Relaxed point defects in Eu2Mo3O12 (C2/c)

Each is one defect in a periodic cell, named by the atoms that it adds and removes. Nearby atoms may have rearranged, and its site needn't be the most stable one. Unless it was free, the lattice is the bulk crystal's, which may come from another functional.

One Mo vacancy (Eu12Mo17O72, net moment 74 μB), relaxed in r2SCAN:
101
Lattice="0 11.4346 0 -11.1574 -5.7173 -0.0028 -25.9988 -11.4346 11.1239" pbc="T T T"
O -8.061 -3.047 0.471
O -4.284 2.464 0.493
O -4.88 5.275 0.528
O -12.447 -6.115 0.565
O -11.813 2.739 0.616
Mo -6.526 4.503 0.794
Mo -2.705 9.933 0.855
Eu -2.852 4.21 1.005
Eu -10.227 4.424 1.041
Eu -6.352 -1.475 1.05
O -4.196 -0.582 1.077
O -8.056 5.402 1.087
O -12.333 -3.249 1.244
O -10.113 -1.363 1.343
O -8.896 2.419 1.278
O -4.927 8.066 1.316
O -7.492 0.253 2.159
O -9.82 -2.088 2.261
O -6.329 3.581 2.265
O -13.691 3.414 2.407
O -14.341 0.351 2.498
O -10.72 6.218 2.506
Mo -12.111 -4.203 2.784
Mo -15.703 1.402 2.81
Mo -8.608 1.464 2.78
O -13.475 -5.229 3.125
O -17.118 0.424 3.096
O -17.905 -8.015 3.244
O -14.087 -2.368 3.207
O -10.022 0.566 3.247
O -10.402 3.476 3.249
O -19.08 -3.403 4.213
O -11.626 -3.263 4.247
O -15.361 2.336 4.307
O -16.207 -6.213 4.366
O -19.872 -0.468 4.473
O -12.486 -0.514 4.529
Eu -17.661 -1.405 4.553
Eu -13.947 4.334 4.582
Mo -17.682 -7.114 4.738
Mo -13.943 -1.477 4.735
Eu -21.419 -7.043 4.78
Mo -21.367 -1.363 4.761
O -19.219 -6.143 5.013
O -16.112 -3.156 5.049
O -19.875 -8.842 5.12
O -15.432 -0.489 5.052
O -22.907 -0.43 5.069
O -12.411 2.575 5.097
O -21.033 -2.511 6.045
O -24.769 -8.281 6.076
O -14.304 -5.247 6.078
O -17.984 0.493 6.066
O -17.313 3.223 6.055
O -21.766 -5.197 6.209
Mo -15.823 -4.294 6.358
Mo -19.514 1.434 6.396
Mo -23.273 -4.203 6.456
Eu -23.231 -10.021 6.592
O -17.306 -5.22 6.598
Eu -19.524 -4.276 6.558
Eu -15.808 1.431 6.568
O -21.001 0.523 6.69
O -24.729 -5.134 6.766
O -18.078 -2.362 6.828
O -25.491 -2.343 6.838
O -21.812 -8.032 6.94
O -26.804 -9.167 7.895
O -19.266 2.284 7.913
O -27.392 -6.187 7.976
O -23.052 -3.298 7.964
O -20.028 -6.103 8.064
O -23.747 -0.39 8.057
Mo -28.765 -7.191 8.33
Mo -25.097 -1.45 8.359
Mo -21.372 -7.139 8.452
O -26.482 -11.883 8.698
O -30.076 -6.116 8.732
O -30.926 -9.141 8.811
O -26.993 -3.514 8.823
O -23.321 -9.221 8.878
O -22.74 -6.137 8.89
O -25.182 -7.274 8.995
O -28.382 -8.097 9.849
O -32.026 -13.797 9.905
O -29.172 -10.962 9.937
O -24.699 -2.295 9.914
O -25.506 -7.832 10.011
Eu -27.016 -10.072 10.106
Eu -34.291 -9.834 10.145
Eu -30.549 -4.296 10.146
O -32.762 -5.213 10.18
Mo -30.644 -10.054 10.287
Mo -34.301 -15.752 10.419
O -25.3 -5.059 10.498
Mo -26.815 -4.178 10.452
O -29 -2.606 10.627
O -35.951 -16.496 10.678
O -32.183 -10.951 10.699
O -32.838 -8.093 10.653
O -28.176 -5.303 10.827
